Relaxed structures from a DFT study of CHCHCHCHCHO adsorbed on Ir(111)

They can include metastable forms and reference structures, such as a clean host or a free molecule. Learned potentials proposed many of the starting structures, and made any amorphous part.

A slab (C5H5Ir96O), relaxed in rev-vdW-DF2 with the first 64 atoms held:
107
Lattice="10.9144 0 0 -5.4572 9.4522 0 0 0 27.5" pbc="T T F"
Ir 1.364 0.788 6
Ir 4.093 0.788 6
Ir 6.822 0.788 6
Ir 9.55 0.788 6
Ir 0 3.151 6
Ir 2.729 3.151 6
Ir 5.457 3.151 6
Ir 8.186 3.151 6
Ir -1.364 5.514 6
Ir 1.364 5.514 6
Ir 4.093 5.514 6
Ir 6.822 5.514 6
Ir -2.729 7.877 6
Ir 0 7.877 6
Ir 2.729 7.877 6
Ir 5.457 7.877 6
Ir 0 0 8.228
Ir 2.729 0 8.228
Ir 5.457 0 8.228
Ir 8.186 0 8.228
Ir -1.364 2.363 8.228
Ir 1.364 2.363 8.228
Ir 4.093 2.363 8.228
Ir 6.822 2.363 8.228
Ir -2.729 4.726 8.228
Ir 0 4.726 8.228
Ir 2.729 4.726 8.228
Ir 5.457 4.726 8.228
Ir -4.093 7.089 8.228
Ir -1.364 7.089 8.228
Ir 1.364 7.089 8.228
Ir 4.093 7.089 8.228
Ir 0 1.575 10.456
Ir 2.729 1.575 10.456
Ir 5.457 1.575 10.456
Ir 8.186 1.575 10.456
Ir -1.364 3.938 10.456
Ir 1.364 3.938 10.456
Ir 4.093 3.938 10.456
Ir 6.822 3.938 10.456
Ir -2.729 6.301 10.456
Ir 0 6.301 10.456
Ir 2.729 6.301 10.456
Ir 5.457 6.301 10.456
Ir -4.093 8.665 10.456
Ir -1.364 8.665 10.456
Ir 1.364 8.665 10.456
Ir 4.093 8.665 10.456
Ir 1.364 0.788 12.684
Ir 4.093 0.788 12.684
Ir 6.822 0.788 12.684
Ir 9.55 0.788 12.684
Ir 0 3.151 12.684
Ir 2.729 3.151 12.684
Ir 5.457 3.151 12.684
Ir 8.186 3.151 12.684
Ir -1.364 5.514 12.684
Ir 1.364 5.514 12.684
Ir 4.093 5.514 12.684
Ir 6.822 5.514 12.684
Ir -2.729 7.877 12.684
Ir 0 7.877 12.684
Ir 2.729 7.877 12.684
Ir 5.457 7.877 12.684
Ir 0.013 0.003 14.89
Ir 2.74 0 14.914
Ir 5.446 -0.001 14.914
Ir 1.397 2.343 14.925
Ir 4.096 2.34 14.908
Ir 6.815 2.341 14.904
Ir 9.555 2.346 14.893
Ir -2.725 4.724 14.887
Ir 0.004 4.726 14.892
Ir 2.73 4.718 14.888
Ir 5.462 4.718 14.893
Ir -4.073 7.095 14.901
Ir -1.353 7.114 14.919
Ir 1.363 7.111 14.92
Ir 4.101 7.089 14.892
Ir 2.715 9.436 14.931
Ir -0.021 1.576 17.065
Ir 5.468 1.604 17.119
Ir 8.211 1.579 17.067
Ir -1.361 3.917 17.076
Ir 6.84 3.931 17.072
Ir 1.363 3.952 17.072
Ir 4.11 3.971 17.063
Ir -2.713 6.239 17.063
Ir 0.012 6.251 17.074
Ir 2.756 6.278 17.07
Ir 5.463 6.286 17.076
Ir -4.086 8.623 17.148
Ir 1.389 8.631 17.131
Ir 4.143 8.646 17.073
Ir 2.706 1.636 17.238
Ir -1.352 8.585 17.36
C -2.883 8.803 18.796
O 1.028 8.681 19.106
C 2.502 0.759 19.231
C 5.028 1.144 19.154
C -0.26 9.099 19.215
C 3.641 1.621 19.299
H -2.982 8.017 19.559
H 1.597 1.076 19.763
H 5.762 1.694 19.763
H 3.501 2.598 19.771
H -0.769 8.594 20.057

A slab (C5H5Ir96O), relaxed in rev-vdW-DF2 with the first 64 atoms held:
107
Lattice="10.9144 0 0 -5.4572 9.4522 0 0 0 27.5" pbc="T T F"
Ir 1.364 0.788 6
Ir 4.093 0.788 6
Ir 6.822 0.788 6
Ir 9.55 0.788 6
Ir 0 3.151 6
Ir 2.729 3.151 6
Ir 5.457 3.151 6
Ir 8.186 3.151 6
Ir -1.364 5.514 6
Ir 1.364 5.514 6
Ir 4.093 5.514 6
Ir 6.822 5.514 6
Ir -2.729 7.877 6
Ir 0 7.877 6
Ir 2.729 7.877 6
Ir 5.457 7.877 6
Ir 0 0 8.228
Ir 2.729 0 8.228
Ir 5.457 0 8.228
Ir 8.186 0 8.228
Ir -1.364 2.363 8.228
Ir 1.364 2.363 8.228
Ir 4.093 2.363 8.228
Ir 6.822 2.363 8.228
Ir -2.729 4.726 8.228
Ir 0 4.726 8.228
Ir 2.729 4.726 8.228
Ir 5.457 4.726 8.228
Ir -4.093 7.089 8.228
Ir -1.364 7.089 8.228
Ir 1.364 7.089 8.228
Ir 4.093 7.089 8.228
Ir 0 1.575 10.456
Ir 2.729 1.575 10.456
Ir 5.457 1.575 10.456
Ir 8.186 1.575 10.456
Ir -1.364 3.938 10.456
Ir 1.364 3.938 10.456
Ir 4.093 3.938 10.456
Ir 6.822 3.938 10.456
Ir -2.729 6.301 10.456
Ir 0 6.301 10.456
Ir 2.729 6.301 10.456
Ir 5.457 6.301 10.456
Ir -4.093 8.665 10.456
Ir -1.364 8.665 10.456
Ir 1.364 8.665 10.456
Ir 4.093 8.665 10.456
Ir 1.364 0.788 12.684
Ir 4.093 0.788 12.684
Ir 6.822 0.788 12.684
Ir 9.55 0.788 12.684
Ir 0 3.151 12.684
Ir 2.729 3.151 12.684
Ir 5.457 3.151 12.684
Ir 8.186 3.151 12.684
Ir -1.364 5.514 12.684
Ir 1.364 5.514 12.684
Ir 4.093 5.514 12.684
Ir 6.822 5.514 12.684
Ir -2.729 7.877 12.684
Ir 0 7.877 12.684
Ir 2.729 7.877 12.684
Ir 5.457 7.877 12.684
Ir 4.122 2.335 14.934
Ir 9.525 2.34 14.924
Ir 1.368 2.358 14.897
Ir 6.821 2.356 14.883
Ir -2.714 4.739 14.898
Ir 0.005 4.736 14.895
Ir 2.726 4.723 14.888
Ir 5.461 4.73 14.883
Ir -4.078 7.094 14.891
Ir -1.356 7.093 14.907
Ir 1.358 7.097 14.913
Ir 4.087 7.083 14.899
Ir -2.705 9.437 14.92
Ir 0.009 9.426 14.932
Ir 2.721 9.439 14.905
Ir 5.461 9.441 14.9
Ir -1.34 3.886 17.05
Ir 0.009 1.56 17.077
Ir 2.713 1.6 17.077
Ir 5.477 1.635 17.107
Ir 8.188 1.618 17.101
Ir 1.375 3.922 17.08
Ir 4.096 3.953 17.074
Ir 6.814 3.983 17.051
Ir 2.74 6.265 17.075
Ir 5.475 6.294 17.074
Ir 4.139 8.637 17.066
Ir -4.11 8.672 17.069
Ir 0 6.244 17.187
Ir -2.713 6.255 17.16
Ir 1.411 8.588 17.203
Ir -1.402 8.737 17.233
C -1.354 6.41 18.757
O 6.95 1.426 18.915
C 7.218 0.117 19.168
C -1.634 7.785 19.207
C 0.765 8.559 19.279
C -0.678 8.844 19.287
H -1.419 5.598 19.496
H 2.753 9.389 19.599
H 1.089 7.625 19.749
H -2.596 7.952 19.706
H 4.458 0.326 19.759

A slab (C5H5Ir96O), relaxed in rev-vdW-DF2 with the first 64 atoms held:
107
Lattice="10.9144 0 0 -5.4572 9.4522 0 0 0 27.5" pbc="T T F"
Ir 1.364 0.788 6
Ir 4.093 0.788 6
Ir 6.822 0.788 6
Ir 9.55 0.788 6
Ir 0 3.151 6
Ir 2.729 3.151 6
Ir 5.457 3.151 6
Ir 8.186 3.151 6
Ir -1.364 5.514 6
Ir 1.364 5.514 6
Ir 4.093 5.514 6
Ir 6.822 5.514 6
Ir -2.729 7.877 6
Ir 0 7.877 6
Ir 2.729 7.877 6
Ir 5.457 7.877 6
Ir 0 0 8.228
Ir 2.729 0 8.228
Ir 5.457 0 8.228
Ir 8.186 0 8.228
Ir -1.364 2.363 8.228
Ir 1.364 2.363 8.228
Ir 4.093 2.363 8.228
Ir 6.822 2.363 8.228
Ir -2.729 4.726 8.228
Ir 0 4.726 8.228
Ir 2.729 4.726 8.228
Ir 5.457 4.726 8.228
Ir -4.093 7.089 8.228
Ir -1.364 7.089 8.228
Ir 1.364 7.089 8.228
Ir 4.093 7.089 8.228
Ir 0 1.575 10.456
Ir 2.729 1.575 10.456
Ir 5.457 1.575 10.456
Ir 8.186 1.575 10.456
Ir -1.364 3.938 10.456
Ir 1.364 3.938 10.456
Ir 4.093 3.938 10.456
Ir 6.822 3.938 10.456
Ir -2.729 6.301 10.456
Ir 0 6.301 10.456
Ir 2.729 6.301 10.456
Ir 5.457 6.301 10.456
Ir -4.093 8.665 10.456
Ir -1.364 8.665 10.456
Ir 1.364 8.665 10.456
Ir 4.093 8.665 10.456
Ir 1.364 0.788 12.684
Ir 4.093 0.788 12.684
Ir 6.822 0.788 12.684
Ir 9.55 0.788 12.684
Ir 0 3.151 12.684
Ir 2.729 3.151 12.684
Ir 5.457 3.151 12.684
Ir 8.186 3.151 12.684
Ir -1.364 5.514 12.684
Ir 1.364 5.514 12.684
Ir 4.093 5.514 12.684
Ir 6.822 5.514 12.684
Ir -2.729 7.877 12.684
Ir 0 7.877 12.684
Ir 2.729 7.877 12.684
Ir 5.457 7.877 12.684
Ir 2.743 0.005 14.914
Ir 8.186 0.004 14.89
Ir 4.1 2.338 14.928
Ir 6.821 2.339 14.917
Ir 1.379 2.354 14.911
Ir 9.545 2.353 14.897
Ir -0.002 4.733 14.898
Ir 2.733 4.721 14.895
Ir 5.461 4.711 14.895
Ir 8.188 4.719 14.891
Ir -4.078 7.083 14.883
Ir -1.352 7.109 14.922
Ir 1.366 7.108 14.922
Ir 4.095 7.087 14.888
Ir -5.452 9.445 14.902
Ir 0.008 9.445 14.93
Ir -0.002 1.576 17.057
Ir 2.7 1.617 17.112
Ir -1.359 3.929 17.076
Ir 4.112 3.947 17.074
Ir 6.821 3.942 17.083
Ir 1.353 3.957 17.069
Ir -2.727 6.268 17.073
Ir 0.011 6.282 17.079
Ir 2.754 6.263 17.075
Ir 5.473 6.278 17.075
Ir -4.12 8.627 17.067
Ir 4.146 8.624 17.072
Ir 5.461 1.559 17.156
Ir 8.205 1.619 17.173
Ir -1.399 8.633 17.179
Ir 1.428 8.607 17.189
C 8.007 0.39 18.749
C 5.49 0.716 19.14
O 2.691 1.466 19.203
C 1.294 9.377 19.234
H 8.9 0.008 19.28
C -1.106 9.198 19.259
C 3.01 0.224 19.375
H -3.234 8.982 19.733
H 5.427 1.597 19.803
H -0.91 8.258 19.791
H 1.316 8.582 19.996

A slab (C5H5Ir96O), relaxed in rev-vdW-DF2 with the first 64 atoms held:
107
Lattice="10.9144 0 0 -5.4572 9.4522 0 0 0 27.5" pbc="T T F"
Ir 1.364 0.788 6
Ir 4.093 0.788 6
Ir 6.822 0.788 6
Ir 9.55 0.788 6
Ir 0 3.151 6
Ir 2.729 3.151 6
Ir 5.457 3.151 6
Ir 8.186 3.151 6
Ir -1.364 5.514 6
Ir 1.364 5.514 6
Ir 4.093 5.514 6
Ir 6.822 5.514 6
Ir -2.729 7.877 6
Ir 0 7.877 6
Ir 2.729 7.877 6
Ir 5.457 7.877 6
Ir 0 0 8.228
Ir 2.729 0 8.228
Ir 5.457 0 8.228
Ir 8.186 0 8.228
Ir -1.364 2.363 8.228
Ir 1.364 2.363 8.228
Ir 4.093 2.363 8.228
Ir 6.822 2.363 8.228
Ir -2.729 4.726 8.228
Ir 0 4.726 8.228
Ir 2.729 4.726 8.228
Ir 5.457 4.726 8.228
Ir -4.093 7.089 8.228
Ir -1.364 7.089 8.228
Ir 1.364 7.089 8.228
Ir 4.093 7.089 8.228
Ir 0 1.575 10.456
Ir 2.729 1.575 10.456
Ir 5.457 1.575 10.456
Ir 8.186 1.575 10.456
Ir -1.364 3.938 10.456
Ir 1.364 3.938 10.456
Ir 4.093 3.938 10.456
Ir 6.822 3.938 10.456
Ir -2.729 6.301 10.456
Ir 0 6.301 10.456
Ir 2.729 6.301 10.456
Ir 5.457 6.301 10.456
Ir -4.093 8.665 10.456
Ir -1.364 8.665 10.456
Ir 1.364 8.665 10.456
Ir 4.093 8.665 10.456
Ir 1.364 0.788 12.684
Ir 4.093 0.788 12.684
Ir 6.822 0.788 12.684
Ir 9.55 0.788 12.684
Ir 0 3.151 12.684
Ir 2.729 3.151 12.684
Ir 5.457 3.151 12.684
Ir 8.186 3.151 12.684
Ir -1.364 5.514 12.684
Ir 1.364 5.514 12.684
Ir 4.093 5.514 12.684
Ir 6.822 5.514 12.684
Ir -2.729 7.877 12.684
Ir 0 7.877 12.684
Ir 2.729 7.877 12.684
Ir 5.457 7.877 12.684
Ir 4.093 2.347 14.899
Ir -1.363 2.361 14.889
Ir 1.367 2.364 14.909
Ir 6.822 2.351 14.899
Ir -2.713 4.742 14.92
Ir 0.017 4.742 14.917
Ir 2.734 4.745 14.922
Ir 5.459 4.722 14.885
Ir -4.076 7.082 14.916
Ir -1.355 7.097 14.896
Ir 1.375 7.088 14.905
Ir 4.092 7.096 14.892
Ir -2.721 9.447 14.893
Ir 0.003 9.429 14.908
Ir 2.728 9.429 14.913
Ir 5.458 9.44 14.896
Ir -0.008 1.564 17.078
Ir 2.721 1.581 17.116
Ir 5.492 1.585 17.073
Ir 8.194 1.579 17.078
Ir -1.347 3.903 17.071
Ir 1.384 3.915 17.077
Ir 4.12 3.907 17.073
Ir 6.833 3.907 17.073
Ir -2.767 6.276 17.13
Ir 0.026 6.259 17.141
Ir 5.492 6.252 17.061
Ir -4.123 8.668 17.052
Ir 1.361 8.664 17.134
Ir 2.786 6.256 17.215
Ir -1.368 8.67 17.225
Ir 4.103 8.697 17.181
H 3.389 0.387 18.335
C -1.176 7.347 18.777
C 3.831 7.491 18.776
O -2.246 6.704 19.144
C 1.314 7.898 19.125
C 0.135 6.977 19.226
C 2.555 7.072 19.251
H 4.707 7.095 19.32
H 1.284 8.782 19.788
H 0.183 6.152 19.953
H 2.54 6.283 20.019

A slab (C5H5Ir96O), relaxed in rev-vdW-DF2 with the first 64 atoms held:
107
Lattice="10.9144 0 0 -5.4572 9.4522 0 0 0 27.5" pbc="T T F"
Ir 1.364 0.788 6
Ir 4.093 0.788 6
Ir 6.822 0.788 6
Ir 9.55 0.788 6
Ir 0 3.151 6
Ir 2.729 3.151 6
Ir 5.457 3.151 6
Ir 8.186 3.151 6
Ir -1.364 5.514 6
Ir 1.364 5.514 6
Ir 4.093 5.514 6
Ir 6.822 5.514 6
Ir -2.729 7.877 6
Ir 0 7.877 6
Ir 2.729 7.877 6
Ir 5.457 7.877 6
Ir 0 0 8.228
Ir 2.729 0 8.228
Ir 5.457 0 8.228
Ir 8.186 0 8.228
Ir -1.364 2.363 8.228
Ir 1.364 2.363 8.228
Ir 4.093 2.363 8.228
Ir 6.822 2.363 8.228
Ir -2.729 4.726 8.228
Ir 0 4.726 8.228
Ir 2.729 4.726 8.228
Ir 5.457 4.726 8.228
Ir -4.093 7.089 8.228
Ir -1.364 7.089 8.228
Ir 1.364 7.089 8.228
Ir 4.093 7.089 8.228
Ir 0 1.575 10.456
Ir 2.729 1.575 10.456
Ir 5.457 1.575 10.456
Ir 8.186 1.575 10.456
Ir -1.364 3.938 10.456
Ir 1.364 3.938 10.456
Ir 4.093 3.938 10.456
Ir 6.822 3.938 10.456
Ir -2.729 6.301 10.456
Ir 0 6.301 10.456
Ir 2.729 6.301 10.456
Ir 5.457 6.301 10.456
Ir -4.093 8.665 10.456
Ir -1.364 8.665 10.456
Ir 1.364 8.665 10.456
Ir 4.093 8.665 10.456
Ir 1.364 0.788 12.684
Ir 4.093 0.788 12.684
Ir 6.822 0.788 12.684
Ir 9.55 0.788 12.684
Ir 0 3.151 12.684
Ir 2.729 3.151 12.684
Ir 5.457 3.151 12.684
Ir 8.186 3.151 12.684
Ir -1.364 5.514 12.684
Ir 1.364 5.514 12.684
Ir 4.093 5.514 12.684
Ir 6.822 5.514 12.684
Ir -2.729 7.877 12.684
Ir 0 7.877 12.684
Ir 2.729 7.877 12.684
Ir 5.457 7.877 12.684
Ir 2.729 0.022 14.903
Ir 5.453 0.02 14.921
Ir 8.191 0.004 14.894
Ir -1.352 2.367 14.912
Ir 1.367 2.363 14.902
Ir 4.087 2.362 14.935
Ir 6.808 2.362 14.923
Ir -2.722 4.716 14.897
Ir -0.001 4.72 14.901
Ir 2.753 4.714 14.913
Ir 5.455 4.718 14.913
Ir -4.085 7.091 14.905
Ir -1.361 7.096 14.894
Ir 1.367 7.085 14.896
Ir 4.102 7.082 14.894
Ir -5.446 9.449 14.88
Ir 5.466 1.548 17.142
Ir 8.165 1.553 17.072
Ir 1.371 4.02 17.059
Ir 6.875 3.966 17.064
Ir -2.701 6.292 17.079
Ir -0.011 6.342 17.072
Ir 2.749 6.33 17.072
Ir 5.472 6.322 17.079
Ir 1.386 8.643 17.076
Ir -4.091 8.665 17.07
Ir -1.382 8.662 17.071
Ir 4.104 8.663 17.071
Ir -0.048 1.539 17.15
Ir 2.678 1.599 17.178
Ir -1.326 3.915 17.228
Ir 4.138 3.95 17.222
C -0.181 2.782 18.752
C 2.398 2.544 19.12
C 1.136 3.379 19.064
O 5.31 1.794 19.181
C 4.92 3.042 19.342
C 3.562 3.47 19.29
H -0.912 2.601 19.555
H 5.671 3.748 19.739
H 2.382 1.661 19.786
H 1.12 4.225 19.773
H 3.361 4.432 19.78
